Relaxed structures from a DFT study of As substituting for Si at the coincidence interface of tetragonal WSi2(110) with Si-terminated 3C-SiC(111)

They can include metastable forms and reference structures, such as a clean host or a free molecule. Learned potentials proposed many of the starting structures, and made any amorphous part.

A periodic cell (AsC36Si83W24), relaxed in r2SCAN with the first 30 atoms held:
144
Lattice="9.0288 0 0 4.4595 7.8506 0 -0.4558 -0.2653 24.1476" pbc="T T T"
Si -0.055 -0.036 20.827
Si 7.448 2.585 20.827
Si 1.467 2.605 20.884
Si 4.468 2.589 20.877
Si 2.936 5.221 20.877
Si 5.922 5.197 20.877
Si 2.953 -0.04 21.004
Si 5.972 -0.029 20.993
Si 8.93 5.203 21.004
C 8.975 1.719 21.373
C 4.418 4.322 21.438
C 2.96 1.753 21.627
C 5.986 1.76 21.574
C 7.391 4.273 21.568
C 10.493 4.323 21.627
C 5.844 6.931 21.568
C 8.92 6.942 21.581
C 11.993 6.951 21.574
Si 8.912 1.683 23.246
Si 4.374 4.296 23.319
Si 4.36 1.635 23.593
W 6.633 2.965 23.634
Si 11.082 5.598 23.593
W 4.332 6.918 23.634
Si 2.108 0.339 23.692
Si 6.671 0.378 23.738
W 2.113 2.98 23.669
Si 8.842 4.28 23.692
Si 6.616 5.601 23.697
W 8.863 6.909 23.809
Si 1.453 2.596 1.691
Si 5.959 2.609 1.723
Si 3.679 3.892 1.687
Si 8.198 3.872 1.742
Si 3.69 6.508 1.722
Si 5.894 7.831 1.742
W 3.711 1.28 1.799
W 8.227 1.284 1.805
W 5.935 5.205 1.781
W 10.453 5.209 1.799
Si 8.184 6.514 1.808
Si 10.442 7.828 1.806
Si 2.592 0.633 4.021
Si 7.116 0.637 4.022
Si 4.828 1.934 4.023
Si 9.345 1.934 4.029
W 2.568 3.245 4.026
W 7.08 3.245 4.033
Si 4.818 4.555 4.01
Si 9.338 4.555 4.021
Si 7.051 5.854 4.017
Si 11.573 5.858 4.023
W 4.797 7.168 4.033
W 9.313 7.171 4.055
Si 1.461 -0.027 6.296
Si 5.977 -0.026 6.319
W 3.714 1.279 6.285
W 8.228 1.284 6.286
Si 1.451 2.595 6.284
Si 5.965 2.591 6.295
Si 3.68 3.891 6.291
Si 8.205 3.898 6.296
W 5.942 5.209 6.271
W 10.454 5.212 6.285
Si 3.677 6.521 6.295
Si 8.202 6.524 6.305
W 7.09 3.234 8.518
W 2.578 3.25 8.497
Si 4.805 4.547 8.509
Si 7.081 5.871 8.532
W 4.792 7.182 8.518
Si 2.591 0.65 8.594
Si 7.111 0.634 8.64
Si 4.827 1.927 8.594
Si 9.344 1.933 8.574
Si 9.352 4.546 8.594
Si 11.567 5.859 8.594
W 9.324 7.177 8.563
W 5.938 5.206 10.625
Si 1.466 -0.093 10.794
W 3.698 1.294 10.822
W 8.232 1.286 10.805
Si 5.963 2.618 10.834
Si 3.716 3.912 10.764
Si 8.151 3.934 10.795
W 10.459 5.191 10.822
Si 3.7 6.506 10.835
Si 8.181 6.512 10.829
Si 5.982 -0.023 11.021
As 1.444 2.591 11.255
Si 5.941 5.209 13.156
Si -0.081 0.03 13.269
Si 3.027 0.048 13.289
Si 4.398 2.513 13.261
Si 7.492 2.53 13.269
Si 2.835 5.199 13.261
Si 9.043 5.224 13.289
Si 5.977 -0.025 13.366
Si 1.436 2.587 13.586
C 4.412 4.319 13.827
C 7.477 4.33 13.85
C 5.935 6.978 13.85
C 5.953 1.724 13.954
C 11.945 6.941 13.954
C 8.94 6.954 13.986
C 2.95 1.718 14.098
C 8.956 1.708 14.08
C 10.457 4.332 14.098
Si 5.954 1.718 15.842
Si 4.428 4.328 15.76
Si 7.463 4.335 15.79
Si 11.941 6.944 15.842
Si 5.933 6.964 15.79
Si 2.961 1.714 15.94
Si 8.959 1.71 15.931
Si 10.46 4.343 15.94
Si 8.935 6.951 15.865
C 5.942 3.473 16.427
C 4.432 6.067 16.427
C 1.452 0.83 16.523
C 4.471 0.832 16.535
C 7.446 0.83 16.5
C 2.958 3.473 16.515
C 8.945 3.468 16.523
C 7.43 6.075 16.471
C 10.438 6.093 16.535
Si 5.944 3.465 18.327
Si 4.426 6.072 18.327
Si 1.454 0.836 18.392
Si 4.464 0.825 18.42
Si 7.452 0.833 18.372
Si 2.953 3.469 18.378
Si 8.952 3.467 18.392
Si 7.435 6.078 18.388
Si 10.429 6.089 18.42
C -0.059 -0.043 18.963
C 1.454 2.597 19.005
C 4.453 2.577 19.003
C 7.44 2.585 18.963
C 2.918 5.215 19.003
C 5.93 5.202 18.988
C 2.945 -0.031 19.076
C 5.974 -0.027 19.086
C 8.934 5.192 19.076

A periodic cell (AsC36Si83W24), relaxed in r2SCAN with the first 30 atoms held:
144
Lattice="9.0288 0 0 4.4595 7.8506 0 -0.4558 -0.2653 24.1476" pbc="T T T"
Si -0.055 -0.036 20.827
Si 7.448 2.585 20.827
Si 1.467 2.605 20.884
Si 4.468 2.589 20.877
Si 2.936 5.221 20.877
Si 5.922 5.197 20.877
Si 2.953 -0.04 21.004
Si 5.972 -0.029 20.993
Si 8.93 5.203 21.004
C 8.975 1.719 21.373
C 4.418 4.322 21.438
C 2.96 1.753 21.627
C 5.986 1.76 21.574
C 7.391 4.273 21.568
C 10.493 4.323 21.627
C 5.844 6.931 21.568
C 8.92 6.942 21.581
C 11.993 6.951 21.574
Si 8.912 1.683 23.246
Si 4.374 4.296 23.319
Si 4.36 1.635 23.593
W 6.633 2.965 23.634
Si 11.082 5.598 23.593
W 4.332 6.918 23.634
Si 2.108 0.339 23.692
Si 6.671 0.378 23.738
W 2.113 2.98 23.669
Si 8.842 4.28 23.692
Si 6.616 5.601 23.697
W 8.863 6.909 23.809
Si 1.453 2.597 1.691
Si 5.957 2.609 1.722
Si 3.677 3.891 1.688
Si 8.197 3.871 1.743
Si 3.688 6.507 1.722
Si 5.892 7.83 1.743
W 3.71 1.279 1.799
W 8.226 1.284 1.806
W 5.933 5.204 1.782
W 10.451 5.209 1.799
Si 8.182 6.513 1.807
Si 10.441 7.828 1.806
Si 2.589 0.633 4.021
Si 7.115 0.638 4.023
Si 4.826 1.933 4.024
Si 9.345 1.935 4.029
W 2.565 3.244 4.03
W 7.078 3.245 4.034
Si 4.814 4.553 4.012
Si 9.336 4.555 4.022
Si 7.047 5.852 4.017
Si 11.571 5.857 4.023
W 4.795 7.168 4.034
W 9.31 7.17 4.055
Si 1.455 -0.026 6.296
Si 5.973 -0.028 6.302
W 3.705 1.287 6.288
W 8.225 1.283 6.286
Si 1.447 2.593 6.304
Si 5.96 2.592 6.296
Si 3.673 3.889 6.297
Si 8.202 3.894 6.296
W 5.934 5.205 6.273
W 10.455 5.202 6.288
Si 3.675 6.518 6.296
Si 8.196 6.522 6.301
W 7.085 3.236 8.519
Si 4.796 4.543 8.523
Si 7.073 5.868 8.523
W 4.79 7.178 8.519
W 9.312 7.171 8.52
Si 2.594 0.637 8.588
Si 7.119 0.639 8.582
Si 4.828 1.921 8.598
Si 9.347 1.936 8.631
W 2.555 3.239 8.558
Si 9.341 4.558 8.588
Si 11.561 5.866 8.598
W 5.941 5.209 10.628
Si 1.464 -0.024 10.802
W 3.73 1.265 10.822
W 8.211 1.275 10.797
Si 5.962 2.684 10.825
Si 3.662 3.883 10.812
Si 8.208 3.901 10.802
W 10.449 5.234 10.822
Si 3.755 6.475 10.825
Si 8.129 6.483 10.796
As 5.979 -0.024 11.137
Si 1.441 2.59 11.12
Si 5.948 5.213 13.156
Si -0.072 0.035 13.267
Si 3.027 0.058 13.284
Si 4.396 2.516 13.265
Si 7.501 2.536 13.267
Si 2.837 5.195 13.265
Si 9.052 5.219 13.284
Si 5.986 -0.021 13.475
Si 1.448 2.594 13.464
C 4.419 4.323 13.829
C 7.481 4.333 13.85
C 5.94 6.98 13.85
C 5.959 1.736 13.965
C 11.959 6.939 13.965
C 8.937 6.953 13.992
C 2.946 1.726 14.087
C 8.973 1.718 14.056
C 10.462 4.324 14.087
Si 4.431 4.33 15.762
Si 7.468 4.337 15.789
Si 5.937 6.967 15.789
Si 2.959 1.72 15.925
Si 5.958 1.725 15.856
Si 8.971 1.717 15.911
Si 10.464 4.338 15.925
Si 11.949 6.943 15.856
Si 8.935 6.951 15.875
C 5.946 3.478 16.432
C 4.439 6.067 16.432
C 1.455 0.833 16.517
C 4.471 0.836 16.532
C 7.455 0.835 16.495
C 2.961 3.474 16.512
C 8.95 3.469 16.517
C 7.431 6.076 16.474
C 10.441 6.09 16.532
Si 5.946 3.467 18.33
Si 4.429 6.072 18.33
Si 1.456 0.838 18.388
Si 4.464 0.827 18.419
Si 7.457 0.835 18.37
Si 2.954 3.47 18.375
Si 8.955 3.467 18.388
Si 7.436 6.079 18.39
Si 10.431 6.088 18.419
C -0.056 -0.042 18.962
C 1.455 2.598 19.003
C 4.455 2.578 19.003
C 7.442 2.587 18.962
C 2.92 5.215 19.003
C 5.932 5.203 18.991
C 2.946 -0.03 19.074
C 5.977 -0.026 19.082
C 8.936 5.192 19.074

A periodic cell (AsC36Si83W24), relaxed in r2SCAN with the first 30 atoms held:
144
Lattice="9.0288 0 0 4.4595 7.8506 0 -0.4558 -0.2653 24.1476" pbc="T T T"
Si -0.055 -0.036 20.827
Si 7.448 2.585 20.827
Si 1.467 2.605 20.884
Si 4.468 2.589 20.877
Si 2.936 5.221 20.877
Si 5.922 5.197 20.877
Si 2.953 -0.04 21.004
Si 5.972 -0.029 20.993
Si 8.93 5.203 21.004
C 8.975 1.719 21.373
C 4.418 4.322 21.438
C 2.96 1.753 21.627
C 5.986 1.76 21.574
C 7.391 4.273 21.568
C 10.493 4.323 21.627
C 5.844 6.931 21.568
C 8.92 6.942 21.581
C 11.993 6.951 21.574
Si 8.912 1.683 23.246
Si 4.374 4.296 23.319
Si 4.36 1.635 23.593
W 6.633 2.965 23.634
Si 11.082 5.598 23.593
W 4.332 6.918 23.634
Si 2.108 0.339 23.692
Si 6.671 0.378 23.738
W 2.113 2.98 23.669
Si 8.842 4.28 23.692
Si 6.616 5.601 23.697
W 8.863 6.909 23.809
Si 1.431 -0.018 1.744
Si 5.956 2.611 1.724
Si 10.48 2.599 1.693
Si 3.676 3.893 1.69
Si 8.194 3.873 1.744
Si 3.687 6.51 1.724
W 3.708 1.282 1.801
W 8.224 1.286 1.809
W 5.932 5.206 1.785
W 10.45 5.211 1.801
Si 8.181 6.516 1.809
Si 10.439 7.83 1.808
Si 2.586 0.638 4.024
Si 7.112 0.642 4.027
Si 4.823 1.938 4.026
Si 9.34 1.939 4.034
W 2.562 3.248 4.033
W 7.075 3.249 4.038
Si 4.812 4.558 4.015
Si 9.332 4.559 4.022
Si 7.044 5.857 4.021
Si 11.567 5.861 4.026
W 4.792 7.172 4.038
W 9.308 7.175 4.059
Si 1.452 -0.02 6.297
Si 5.969 -0.019 6.316
W 3.704 1.29 6.294
W 8.221 1.289 6.293
Si 1.44 2.6 6.304
Si 5.958 2.599 6.3
Si 3.67 3.896 6.297
Si 8.196 3.901 6.302
W 5.931 5.214 6.28
W 10.446 5.211 6.29
Si 3.672 6.528 6.3
Si 8.192 6.527 6.305
W 2.547 3.25 8.546
W 7.077 3.25 8.528
Si 4.79 4.546 8.528
Si 7.068 5.879 8.542
W 4.783 7.181 8.532
Si 2.586 0.647 8.586
Si 7.101 0.648 8.626
Si 4.821 1.938 8.596
Si 9.341 1.942 8.634
Si 9.331 4.56 8.599
Si 11.547 5.863 8.566
W 9.318 7.184 8.551
W 5.927 5.224 10.64
Si 1.516 0.015 10.807
W 3.709 1.286 10.817
W 8.21 1.295 10.806
Si 5.965 2.641 10.828
Si 3.662 3.833 10.824
Si 8.192 3.923 10.819
W 10.441 5.222 10.832
Si 8.169 6.51 10.82
As 3.706 6.519 10.882
Si 5.909 0.03 11.007
Si 1.423 2.613 11.119
Si 5.959 5.202 13.169
Si -0.064 0.036 13.298
Si 3.033 0.052 13.287
Si 4.404 2.51 13.266
Si 7.5 2.529 13.27
Si 2.84 5.186 13.283
Si 9.058 5.22 13.287
Si 5.99 -0.033 13.357
Si 1.448 2.593 13.467
C 4.424 4.316 13.832
C 5.962 1.719 13.948
C 7.49 4.326 13.853
C 5.946 6.975 13.853
C 11.957 6.938 13.954
C 8.947 6.953 13.979
C 2.948 1.723 14.082
C 8.975 1.72 14.066
C 10.462 4.32 14.095
Si 5.96 1.715 15.839
Si 4.434 4.327 15.765
Si 7.471 4.333 15.792
Si 11.946 6.944 15.843
Si 5.939 6.962 15.794
Si 2.962 1.717 15.923
Si 8.972 1.716 15.918
Si 10.465 4.336 15.931
Si 8.941 6.951 15.861
C 5.949 3.471 16.427
C 4.437 6.066 16.429
C 1.458 0.831 16.518
C 4.474 0.833 16.527
C 7.456 0.832 16.493
C 2.963 3.471 16.513
C 8.952 3.467 16.523
C 7.436 6.074 16.47
C 10.443 6.09 16.53
Si 5.947 3.464 18.327
Si 4.43 6.071 18.328
Si 1.458 0.837 18.388
Si 4.466 0.826 18.415
Si 7.456 0.833 18.368
Si 2.956 3.468 18.376
Si 8.956 3.466 18.391
Si 7.439 6.078 18.388
Si 10.432 6.088 18.416
C -0.056 -0.043 18.962
C 1.457 2.596 19.005
C 4.456 2.576 19.003
C 7.443 2.584 18.963
C 2.92 5.214 19.003
C 5.933 5.201 18.988
C 2.948 -0.031 19.074
C 5.977 -0.027 19.082
C 8.937 5.191 19.075

A periodic cell (AsC36Si83W24), relaxed in r2SCAN with the first 30 atoms held:
144
Lattice="9.0288 0 0 4.4595 7.8506 0 -0.4558 -0.2653 24.1476" pbc="T T T"
Si -0.055 -0.036 20.827
Si 7.448 2.585 20.827
Si 1.467 2.605 20.884
Si 4.468 2.589 20.877
Si 2.936 5.221 20.877
Si 5.922 5.197 20.877
Si 2.953 -0.04 21.004
Si 5.972 -0.029 20.993
Si 8.93 5.203 21.004
C 8.975 1.719 21.373
C 4.418 4.322 21.438
C 2.96 1.753 21.627
C 5.986 1.76 21.574
C 7.391 4.273 21.568
C 10.493 4.323 21.627
C 5.844 6.931 21.568
C 8.92 6.942 21.581
C 11.993 6.951 21.574
Si 8.912 1.683 23.246
Si 4.374 4.296 23.319
Si 4.36 1.635 23.593
W 6.633 2.965 23.634
Si 11.082 5.598 23.593
W 4.332 6.918 23.634
Si 2.108 0.339 23.692
Si 6.671 0.378 23.738
W 2.113 2.98 23.669
Si 8.842 4.28 23.692
Si 6.616 5.601 23.697
W 8.863 6.909 23.809
Si 1.432 -0.016 1.744
Si 5.957 2.613 1.723
Si 10.481 2.601 1.693
Si 3.677 3.896 1.689
Si 8.195 3.876 1.745
Si 3.688 6.512 1.724
Si 5.981 -0.018 1.808
W 3.709 1.284 1.801
W 8.225 1.288 1.808
W 5.933 5.209 1.785
W 10.451 5.214 1.801
Si 8.182 6.518 1.81
Si 2.588 0.642 4.024
Si 7.113 0.646 4.027
Si 4.825 1.943 4.024
Si 9.342 1.943 4.035
W 2.563 3.253 4.033
W 7.077 3.254 4.038
Si 4.814 4.562 4.016
Si 9.334 4.564 4.024
Si 7.045 5.861 4.021
Si 11.569 5.866 4.026
W 4.793 7.176 4.038
W 9.31 7.179 4.059
Si 1.451 -0.016 6.299
Si 5.973 -0.012 6.316
W 3.707 1.299 6.289
W 8.222 1.294 6.293
Si 1.444 2.607 6.304
Si 5.96 2.604 6.302
Si 3.674 3.902 6.298
Si 8.197 3.907 6.299
W 5.932 5.22 6.28
W 10.451 5.218 6.294
Si 3.671 6.532 6.296
Si 8.195 6.536 6.304
W 7.077 3.258 8.527
Si 4.793 4.562 8.534
Si 7.077 5.885 8.537
W 4.793 7.193 8.531
W 9.317 7.196 8.547
Si 7.107 0.649 8.638
Si 2.598 0.659 8.564
Si 4.827 1.944 8.604
Si 9.337 1.958 8.618
W 2.551 3.253 8.553
Si 9.333 4.573 8.589
Si 11.561 5.878 8.593
W 5.932 5.237 10.641
W 3.72 1.297 10.833
W 8.209 1.307 10.806
Si 5.953 2.648 10.842
Si 3.676 3.901 10.815
Si 8.185 3.919 10.804
W 10.45 5.235 10.817
Si 3.641 6.49 10.832
Si 8.229 6.491 10.834
As 1.453 -0.021 10.86
Si 5.972 0.01 11.024
Si 1.431 2.694 11.089
Si 5.946 5.2 13.167
Si -0.087 0.009 13.296
Si 3.039 0.03 13.306
Si 4.403 2.507 13.266
Si 7.495 2.529 13.269
Si 2.836 5.192 13.264
Si 9.05 5.215 13.29
Si 5.979 -0.027 13.371
Si 1.451 2.572 13.453
C 4.414 4.313 13.83
C 7.482 4.324 13.853
C 5.938 6.969 13.861
C 5.959 1.722 13.958
C 8.971 1.706 14.049
C 8.95 6.943 13.996
C 11.941 6.931 13.964
C 2.949 1.711 14.081
C 10.462 4.307 14.075
Si 5.958 1.715 15.843
Si 4.429 4.323 15.763
Si 7.467 4.33 15.791
Si 11.941 6.938 15.85
Si 5.936 6.956 15.796
Si 2.96 1.711 15.924
Si 8.97 1.709 15.909
Si 10.463 4.328 15.92
Si 8.941 6.944 15.871
C 5.945 3.47 16.429
C 4.434 6.061 16.431
C 1.455 0.826 16.517
C 4.472 0.829 16.53
C 7.454 0.828 16.492
C 2.96 3.465 16.51
C 8.95 3.461 16.515
C 7.434 6.07 16.475
C 10.441 6.079 16.532
Si 5.945 3.463 18.328
Si 4.428 6.068 18.329
Si 1.456 0.835 18.388
Si 4.465 0.823 18.417
Si 7.456 0.831 18.367
Si 2.954 3.465 18.374
Si 8.955 3.463 18.387
Si 7.437 6.075 18.39
Si 10.431 6.082 18.418
C -0.057 -0.045 18.962
C 1.455 2.594 19.003
C 4.454 2.574 19.003
C 7.442 2.583 18.962
C 2.92 5.21 19.004
C 5.931 5.199 18.99
C 2.946 -0.033 19.075
C 5.977 -0.031 19.082
C 8.935 5.187 19.075

A periodic cell (AsC36Si83W24), relaxed in r2SCAN with the first 30 atoms held:
144
Lattice="9.0288 0 0 4.4595 7.8506 0 -0.4558 -0.2653 24.1476" pbc="T T T"
Si -0.055 -0.036 20.827
Si 7.448 2.585 20.827
Si 1.467 2.605 20.884
Si 4.468 2.589 20.877
Si 2.936 5.221 20.877
Si 5.922 5.197 20.877
Si 2.953 -0.04 21.004
Si 5.972 -0.029 20.993
Si 8.93 5.203 21.004
C 8.975 1.719 21.373
C 4.418 4.322 21.438
C 2.96 1.753 21.627
C 5.986 1.76 21.574
C 7.391 4.273 21.568
C 10.493 4.323 21.627
C 5.844 6.931 21.568
C 8.92 6.942 21.581
C 11.993 6.951 21.574
Si 8.912 1.683 23.246
Si 4.374 4.296 23.319
Si 4.36 1.635 23.593
W 6.633 2.965 23.634
Si 11.082 5.598 23.593
W 4.332 6.918 23.634
Si 2.108 0.339 23.692
Si 6.671 0.378 23.738
W 2.113 2.98 23.669
Si 8.842 4.28 23.692
Si 6.616 5.601 23.697
W 8.863 6.909 23.809
Si 1.453 2.597 1.693
Si 5.958 2.608 1.724
Si 3.678 3.891 1.689
Si 8.197 3.871 1.744
Si 3.689 6.508 1.723
Si 5.892 7.83 1.744
W 3.71 1.28 1.801
W 8.226 1.283 1.808
W 5.934 5.204 1.784
W 10.452 5.209 1.801
Si 8.183 6.513 1.809
Si 10.441 7.827 1.808
Si 2.59 0.633 4.024
Si 7.116 0.637 4.026
Si 4.826 1.933 4.026
Si 9.344 1.934 4.033
W 2.565 3.244 4.034
W 7.079 3.244 4.038
Si 4.815 4.553 4.012
Si 9.337 4.555 4.024
Si 7.047 5.852 4.02
Si 11.571 5.857 4.026
W 4.795 7.168 4.038
W 9.312 7.17 4.06
Si 1.455 -0.027 6.299
Si 5.977 -0.025 6.313
W 3.709 1.282 6.295
W 8.226 1.283 6.293
Si 1.448 2.594 6.302
Si 5.962 2.592 6.299
Si 3.675 3.889 6.299
Si 8.202 3.894 6.299
W 5.935 5.205 6.275
W 10.454 5.208 6.295
Si 3.676 6.519 6.3
Si 8.2 6.523 6.303
W 7.082 3.242 8.522
Si 4.797 4.543 8.533
Si 7.063 5.862 8.508
W 4.795 7.173 8.522
Si 2.587 0.642 8.593
Si 7.113 0.636 8.624
Si 4.827 1.929 8.599
Si 9.348 1.937 8.618
W 2.558 3.24 8.553
Si 9.342 4.548 8.593
Si 11.568 5.86 8.599
W 9.321 7.176 8.56
W 5.942 5.209 10.64
Si 1.414 0.002 10.822
W 3.718 1.27 10.833
W 8.227 1.284 10.793
Si 5.96 2.631 10.832
Si 8.207 3.844 10.822
Si 3.683 3.895 10.819
W 10.447 5.221 10.832
Si 3.709 6.498 10.832
As 8.187 6.516 10.879
Si 6.043 0.013 11.013
Si 1.464 2.603 11.104
Si 5.938 5.207 13.164
Si -0.08 0.028 13.271
Si 3.014 0.058 13.311
Si 4.397 2.51 13.267
Si 7.491 2.532 13.27
Si 2.832 5.199 13.267
Si 9.045 5.208 13.311
Si 5.969 -0.03 13.359
Si 1.448 2.594 13.465
C 4.41 4.317 13.829
C 5.954 1.721 13.95
C 7.473 4.327 13.858
C 11.944 6.942 13.95
C 5.932 6.976 13.858
C 8.97 1.716 14.049
C 8.933 6.95 13.985
C 2.943 1.728 14.093
C 10.463 4.321 14.093
Si 5.955 1.717 15.84
Si 4.427 4.327 15.763
Si 7.463 4.335 15.795
Si 11.941 6.945 15.84
Si 5.933 6.963 15.795
Si 2.956 1.72 15.931
Si 8.968 1.715 15.908
Si 10.462 4.336 15.931
Si 8.935 6.951 15.865
C 5.941 3.472 16.428
C 4.431 6.066 16.428
C 1.452 0.832 16.518
C 4.47 0.834 16.53
C 7.452 0.833 16.489
C 2.959 3.473 16.518
C 8.947 3.467 16.518
C 7.431 6.075 16.474
C 10.439 6.09 16.53
Si 5.943 3.465 18.328
Si 4.426 6.072 18.328
Si 1.454 0.838 18.388
Si 4.464 0.826 18.417
Si 7.455 0.834 18.366
Si 2.953 3.469 18.378
Si 8.953 3.466 18.388
Si 7.435 6.078 18.389
Si 10.43 6.088 18.417
C -0.059 -0.043 18.962
C 1.454 2.597 19.005
C 4.453 2.577 19.004
C 7.441 2.585 18.962
C 2.918 5.215 19.004
C 5.93 5.202 18.989
C 2.945 -0.031 19.074
C 5.976 -0.027 19.082
C 8.935 5.191 19.074

A periodic cell (AsC36Si83W24), relaxed in r2SCAN with the first 30 atoms held:
144
Lattice="9.0288 0 0 4.4595 7.8506 0 -0.4558 -0.2653 24.1476" pbc="T T T"
Si -0.055 -0.036 20.827
Si 7.448 2.585 20.827
Si 1.467 2.605 20.884
Si 4.468 2.589 20.877
Si 2.936 5.221 20.877
Si 5.922 5.197 20.877
Si 2.953 -0.04 21.004
Si 5.972 -0.029 20.993
Si 8.93 5.203 21.004
C 8.975 1.719 21.373
C 4.418 4.322 21.438
C 2.96 1.753 21.627
C 5.986 1.76 21.574
C 7.391 4.273 21.568
C 10.493 4.323 21.627
C 5.844 6.931 21.568
C 8.92 6.942 21.581
C 11.993 6.951 21.574
Si 8.912 1.683 23.246
Si 4.374 4.296 23.319
Si 4.36 1.635 23.593
W 6.633 2.965 23.634
Si 11.082 5.598 23.593
W 4.332 6.918 23.634
Si 2.108 0.339 23.692
Si 6.671 0.378 23.738
W 2.113 2.98 23.669
Si 8.842 4.28 23.692
Si 6.616 5.601 23.697
W 8.863 6.909 23.809
Si 5.956 2.607 1.723
Si 10.48 2.595 1.692
Si 3.676 3.889 1.689
Si 8.195 3.87 1.744
Si 3.687 6.506 1.723
Si 5.89 7.829 1.744
W 3.708 1.278 1.801
W 8.224 1.282 1.809
W 5.931 5.203 1.784
W 10.45 5.208 1.801
Si 8.181 6.512 1.808
Si 10.439 7.826 1.808
Si 2.586 0.63 4.024
Si 7.111 0.635 4.026
Si 4.822 1.93 4.026
Si 9.34 1.931 4.033
W 2.561 3.241 4.034
W 7.075 3.242 4.038
Si 4.812 4.551 4.014
Si 9.332 4.552 4.024
Si 7.044 5.85 4.017
Si 11.567 5.854 4.026
W 4.791 7.165 4.037
W 9.308 7.168 4.059
Si 1.45 -0.032 6.299
Si 5.968 -0.031 6.315
W 3.7 1.283 6.295
W 8.219 1.279 6.292
Si 1.439 2.588 6.299
Si 5.957 2.587 6.299
Si 3.667 3.885 6.296
Si 8.196 3.891 6.3
W 5.933 5.203 6.274
W 10.45 5.198 6.295
Si 3.669 6.516 6.299
Si 8.192 6.519 6.305
W 7.076 3.237 8.522
Si 4.804 4.546 8.498
Si 7.069 5.865 8.542
W 4.788 7.169 8.522
W 9.314 7.171 8.549
Si 2.586 0.629 8.591
Si 7.1 0.628 8.623
Si 4.827 1.917 8.602
Si 9.337 1.929 8.62
W 2.553 3.236 8.564
Si 9.331 4.553 8.591
Si 11.558 5.865 8.602
W 5.925 5.199 10.64
Si 1.463 -0.048 10.807
W 3.704 1.265 10.831
W 8.204 1.27 10.793
Si 8.187 3.911 10.807
W 10.436 5.211 10.831
Si 8.153 6.496 10.823
Si 6.007 2.588 10.853
As 3.642 3.87 10.873
Si 3.696 6.56 10.852
Si 5.954 -0.039 11.013
Si 1.364 2.545 11.1
Si 5.952 5.215 13.162
Si -0.072 0.034 13.271
Si 3.03 0.054 13.288
Si 4.426 2.514 13.292
Si 7.501 2.536 13.271
Si 2.849 5.222 13.292
Si 9.05 5.223 13.288
Si 5.979 -0.024 13.369
Si 1.463 2.602 13.455
C 4.423 4.325 13.837
C 7.484 4.332 13.854
C 5.941 6.984 13.853
C 5.971 1.721 13.965
C 8.984 1.724 14.046
C 8.941 6.955 13.985
C 11.952 6.957 13.965
C 2.956 1.728 14.082
C 10.469 4.331 14.082
Si 4.436 4.332 15.768
Si 7.47 4.338 15.791
Si 5.939 6.968 15.791
Si 2.964 1.722 15.924
Si 5.964 1.719 15.85
Si 8.977 1.72 15.907
Si 10.467 4.342 15.924
Si 8.939 6.953 15.864
Si 11.947 6.952 15.85
C 5.949 3.476 16.431
C 4.438 6.071 16.431
C 1.459 0.836 16.516
C 4.475 0.836 16.53
C 7.463 0.839 16.496
C 2.964 3.476 16.512
C 8.954 3.471 16.516
C 7.435 6.078 16.472
C 10.444 6.093 16.53
Si 5.948 3.467 18.329
Si 4.43 6.074 18.329
Si 1.458 0.84 18.387
Si 4.466 0.828 18.417
Si 7.46 0.838 18.369
Si 2.956 3.471 18.375
Si 8.957 3.468 18.387
Si 7.438 6.08 18.388
Si 10.432 6.09 18.417
C -0.054 -0.04 18.963
C 1.457 2.599 19.004
C 4.456 2.579 19.003
C 7.445 2.588 18.963
C 2.921 5.216 19.003
C 5.933 5.204 18.99
C 2.948 -0.029 19.074
C 5.979 -0.024 19.082
C 8.937 5.193 19.074
